Relaxed crystal structures

NbBr2 (C2/m), relaxed in r2SCAN+rVV10:
{"group": "C2/m", "cell": {"a": 12.075, "b": 10.861, "c": 9.148, "beta": 118.11}, "sites": [["Nb", "4i", 0.121, 0, 0.1853], ["Nb", "8j", 0.0836, 0.1415, 0.9152], ["Br", "4g", 0, 0.3352, 0], ["Br", "4i", 0.1995, 0, 0.8004], ["Br", "8j", 0.1005, 0.1658, 0.3857], ["Br", "8j", 0.1987, 0.3329, 0.8065]]}

CuI3 (P-1), relaxed in r2SCAN+rVV10:
{"group": "P-1", "cell": {"a": 6.361, "b": 7.027, "c": 6.911, "alpha": 114.63, "beta": 90.49, "gamma": 103.85}, "sites": [["Cu", "2i", 0.0535, 0.3013, 0.1048], ["I", "2i", 0.1922, -0.0235, 0.7691], ["I", "2i", 0.2714, 0.6621, 0.0988], ["I", "2i", 0.288, 0.3377, 0.4388]]}

CuI3 (P2/c), relaxed in r2SCAN+rVV10:
{"group": "P2/c", "cell": {"a": 7.86, "b": 6.723, "c": 5.161, "beta": 88.05}, "sites": [["Cu", "2e", 0, 0.0281, 0.25], ["I", "2f", 0.5, 0.2406, 0.25], ["I", "4g", 0.1873, 0.2568, -0.0507]]}

PdBr (R-3m), relaxed in r2SCAN+rVV10:
{"group": "R-3m", "cell": {"a": 3.785, "c": 21.195}, "sites": [["Pd", "6c", 0, 0, 0.1332], ["Br", "6c", 0, 0, 0.4038]]}
